Relaxed structures: Ba3ZnO4

In Ba3ZnO4, every O atom was replaced by S or Se. Each began in the structure of Ba3ZnO4, and the atoms and the lattice relaxed within its symmetry.

Ba3ZnO4 (R-3c), relaxed in SG4 (VASP):
{"group": "R-3c", "cell": {"a": 7.827, "c": 16.372}, "sites": [["Ba", "18e", 0, 0.4118, 0.25], ["O", "6b", 0, 0, 0], ["O", "18e", 0, 0.2406, 0.75], ["Zn", "6a", 0, 0, 0.25]]}

Ba3ZnO4 (R-3c), relaxed in HSE06 (VASP):
{"group": "R-3c", "cell": {"a": 7.897, "c": 16.534}, "sites": [["Ba", "18e", 0, 0.4122, 0.25], ["O", "6b", 0, 0, 0], ["O", "18e", 0, 0.2388, 0.75], ["Zn", "6a", 0, 0, 0.25]]}

Ba3ZnO4 (R-3c), relaxed in AM05 (SIESTA):
{"group": "R-3c", "cell": {"a": 7.889, "c": 16.456}, "sites": [["Ba", "18e", 0, 0.41, 0.25], ["O", "6b", 0, 0, 0], ["O", "18e", 0, 0.2394, 0.75], ["Zn", "6a", 0, 0, 0.25]]}

Ba3ZnS4 (R-3c), relaxed in SG4 (VASP):
{"group": "R-3c", "cell": {"a": 9.07, "c": 18.79}, "sites": [["Ba", "18e", 0, 0.4018, 0.25], ["S", "6b", 0, 0, 0], ["S", "18e", 0, 0.2458, 0.75], ["Zn", "6a", 0, 0, 0.25]]}

Ba3ZnS4 (R-3c), relaxed in r2SCAN (VASP):
{"group": "R-3c", "cell": {"a": 9.229, "c": 19.045}, "sites": [["Ba", "18e", 0, 0.4028, 0.25], ["S", "6b", 0, 0, 0], ["S", "18e", 0, 0.2424, 0.75], ["Zn", "6a", 0, 0, 0.25]]}

Ba3ZnS4 (R-3c), relaxed in HSE06 (VASP):
{"group": "R-3c", "cell": {"a": 9.219, "c": 19.036}, "sites": [["Ba", "18e", 0, 0.4023, 0.25], ["S", "6b", 0, 0, 0], ["S", "18e", 0, 0.2437, 0.75], ["Zn", "6a", 0, 0, 0.25]]}

Ba3ZnS4 (R-3c), relaxed in AM05 (SIESTA):
{"group": "R-3c", "cell": {"a": 9.168, "c": 18.997}, "sites": [["Ba", "18e", 0, 0.4012, 0.25], ["S", "6b", 0, 0, 0], ["S", "18e", 0, 0.2457, 0.75], ["Zn", "6a", 0, 0, 0.25]]}

Ba3ZnSe4 (R-3c), relaxed in SG4 (VASP):
{"group": "R-3c", "cell": {"a": 9.429, "c": 19.46}, "sites": [["Ba", "18e", 0, 0.3996, 0.25], ["Se", "6b", 0, 0, 0], ["Se", "18e", 0, 0.2495, 0.75], ["Zn", "6a", 0, 0, 0.25]]}

Ba3ZnSe4 (R-3c), relaxed in HSE06 (VASP):
{"group": "R-3c", "cell": {"a": 9.588, "c": 19.701}, "sites": [["Ba", "18e", 0, 0.4003, 0.25], ["Se", "6b", 0, 0, 0], ["Se", "18e", 0, 0.2468, 0.75], ["Zn", "6a", 0, 0, 0.25]]}

Ba3ZnSe4 (R-3c), relaxed in AM05 (SIESTA):
{"group": "R-3c", "cell": {"a": 9.531, "c": 19.656}, "sites": [["Ba", "18e", 0, 0.3989, 0.25], ["Se", "6b", 0, 0, 0], ["Se", "18e", 0, 0.2498, 0.75], ["Zn", "6a", 0, 0, 0.25]]}
